Relaxed structures: MoSi2N4 on WSeS

In the stack, the two sheets are strained by up to about 3% to share a cell.

The stack (Mo4N16S3Se3Si8W3), relaxed in r2SCAN+rVV10:
37
Lattice="5.6958 0 0 -2.8479 4.9327 0 0 0 27.521" pbc="T T F"
Se 1.898 0.001 7.018
Se 4.745 1.643 7.017
Se 1.899 3.288 7.018
W 5.695 0 8.702
W 2.847 1.644 8.702
W 0 3.288 8.699
S -0.948 1.648 10.213
S 1.895 3.288 10.216
S -0.949 4.929 10.215
N 1.734 0.995 13.545
N 4.582 0.989 13.548
N 0.31 3.458 13.54
N 3.161 3.458 13.543
Si 0.31 1.814 14.053
Si 3.16 1.814 14.054
Si -1.112 4.281 14.051
Si 1.735 4.278 14.052
N 0.309 1.815 15.785
N 3.157 1.814 15.785
N -1.114 4.281 15.783
N 1.733 4.279 15.784
Mo 0.309 0.17 17.041
Mo 3.158 0.17 17.041
Mo -1.115 2.636 17.041
Mo 1.733 2.636 17.042
N 0.309 1.814 18.3
N 3.158 1.814 18.3
N -1.114 4.281 18.3
N 1.734 4.281 18.3
Si 0.31 1.815 20.03
Si 3.158 1.815 20.03
Si -1.114 4.282 20.03
Si 1.734 4.282 20.03
N 1.734 0.993 20.544
N 4.582 0.993 20.544
N 0.31 3.459 20.544
N 3.158 3.459 20.544
